Relaxed surfaces of Hf5C4O (I4/m)

Miller indices refer to the conventional cell with roughly a = 7.3 Å, c = 4.6 Å. A slab's termination, or an adsorbate's site, needn't be the most stable one. Unless it was free, the lattice is the bulk crystal's, which may come from another functional.

A (001) slab (16 C, 20 Hf and 4 O atoms), relaxed in RPBE:
40
Lattice="7.4098 0 0 0 7.4098 0 0 0 21.9573" pbc="T T F"
C 5.191 0.735 7.463
C 0.735 2.219 7.463
C 6.675 5.191 7.463
C 2.219 6.675 7.463
Hf 0 0 7.592
Hf 2.923 1.414 7.598
Hf 5.996 2.923 7.598
O 3.705 3.705 7.582
Hf 1.414 4.487 7.598
Hf 4.487 5.996 7.598
O 0 0 9.748
Hf 5.119 0.781 9.848
C 2.953 1.489 9.788
Hf 0.781 2.29 9.848
C 5.921 2.953 9.788
Hf 3.705 3.705 9.819
C 1.489 4.457 9.788
Hf 6.629 5.119 9.848
C 4.457 5.921 9.788
Hf 2.29 6.629 9.848
Hf 0 0 12.138
Hf 2.924 1.414 12.11
Hf 5.995 2.924 12.11
Hf 1.414 4.486 12.11
Hf 4.486 5.995 12.11
C 5.194 0.752 12.17
C 0.752 2.216 12.17
O 3.705 3.705 12.209
C 6.658 5.194 12.17
C 2.216 6.658 12.17
O 0 0 14.376
Hf 5.119 0.782 14.359
Hf 0.782 2.291 14.359
Hf 3.705 3.705 14.365
Hf 6.628 5.119 14.359
Hf 2.291 6.628 14.359
C 2.97 1.486 14.494
C 5.923 2.97 14.494
C 1.486 4.44 14.494
C 4.44 5.923 14.494

A (001) slab with H added as an adsorbate (16 C, 1 H, 20 Hf and 4 O atoms), relaxed in RPBE with the first 20 atoms held:
41
Lattice="7.4098 0 0 0 7.4098 0 0 0 21.9573" pbc="T T F"
C 5.191 0.735 6.213
C 0.735 2.219 6.213
C 6.675 5.191 6.213
C 2.219 6.675 6.213
Hf 0 0 6.342
Hf 2.923 1.414 6.348
Hf 5.996 2.923 6.348
O 3.705 3.705 6.332
Hf 1.414 4.487 6.348
Hf 4.487 5.996 6.348
O 0 0 8.498
C 2.953 1.489 8.538
C 5.921 2.953 8.538
C 1.489 4.457 8.538
C 4.457 5.921 8.538
Hf 5.119 0.781 8.598
Hf 0.781 2.29 8.598
Hf 3.705 3.705 8.569
Hf 6.629 5.119 8.598
Hf 2.29 6.629 8.598
Hf 2.928 1.418 10.848
Hf 0 0.005 10.873
C 5.194 0.75 10.911
C 0.756 2.225 10.927
Hf 5.997 2.919 10.852
Hf 1.41 4.489 10.87
C 6.657 5.19 10.926
Hf 4.486 5.998 10.851
C 2.222 6.655 10.924
O 3.701 3.7 10.966
O 7.399 0.018 13.144
Hf 5.128 0.77 13.095
Hf 0.755 2.226 13.093
Hf 3.75 3.664 13.089
Hf 6.572 5.118 13.097
Hf 2.322 6.677 13.093
C 2.965 1.47 13.245
C 5.908 2.96 13.24
C 1.456 4.43 13.32
C 4.435 5.915 13.251
H 1.726 4.663 14.395

A (001) slab with H added as an adsorbate (16 C, 1 H, 20 Hf and 4 O atoms), relaxed in RPBE with the first 20 atoms held:
41
Lattice="7.4098 0 0 0 7.4098 0 0 0 21.9573" pbc="T T F"
C 5.191 0.735 6.213
C 0.735 2.219 6.213
C 6.675 5.191 6.213
C 2.219 6.675 6.213
Hf 0 0 6.342
Hf 2.923 1.414 6.348
Hf 5.996 2.923 6.348
O 3.705 3.705 6.332
Hf 1.414 4.487 6.348
Hf 4.487 5.996 6.348
O 0 0 8.498
C 2.953 1.489 8.538
C 5.921 2.953 8.538
C 1.489 4.457 8.538
C 4.457 5.921 8.538
Hf 5.119 0.781 8.598
Hf 0.781 2.29 8.598
Hf 3.705 3.705 8.569
Hf 6.629 5.119 8.598
Hf 2.29 6.629 8.598
O 3.705 3.705 10.778
Hf 0 0 10.899
C 5.192 0.747 10.92
Hf 2.938 1.455 10.881
C 0.747 2.218 10.92
Hf 5.955 2.938 10.881
Hf 1.455 4.472 10.881
C 6.663 5.192 10.92
Hf 4.472 5.955 10.881
C 2.218 6.663 10.92
O 0 0 13.123
Hf 5.113 0.777 13.118
Hf 0.777 2.296 13.118
Hf 6.633 5.113 13.118
Hf 2.296 6.633 13.118
C 2.971 1.482 13.25
C 5.927 2.971 13.25
C 1.482 4.438 13.25
C 4.438 5.927 13.25
Hf 3.705 3.705 13.625
H 3.705 3.705 15.486
